Relaxed point defects in TiAl7PdPt (I4mm)

Each is one defect in a periodic cell, named by the atoms that it adds and removes. Nearby atoms may have rearranged, and its site needn't be the most stable one. Unless it was free, the lattice is the bulk crystal's, which may come from another functional.

One interstitial He atom (Al14HePd2Pt2Ti2), relaxed in r2SCAN with the lattice free:
21
Lattice="4.164 4.164 0 4.1629 -4.1629 0 -10.4073 10.4073 -9.6268" pbc="T T T"
Al -4.181 8.26 -9.585
Ti -6.263 10.341 -9.619
Ti -6.262 14.505 -9.62
Al -4.185 6.182 -7.706
Al -6.259 8.256 -7.706
Al -2.103 8.264 -7.706
Al -4.177 10.338 -7.706
Pd -2.1 6.179 -6.355
Pd -2.099 10.342 -6.336
Al -2.099 4.118 -4.812
Al -4.16 6.179 -4.812
Al -0.039 6.178 -4.812
Al -2.1 8.239 -4.812
Pt -0.018 4.097 -3.273
Pt 4.145 4.098 -3.272
He 2.064 6.179 -3.249
Al 2.063 -0.005 -1.898
Al 0.043 2.016 -1.898
Al 4.084 2.015 -1.898
Al 2.063 4.036 -1.898
Al 6.227 2.016 0.001
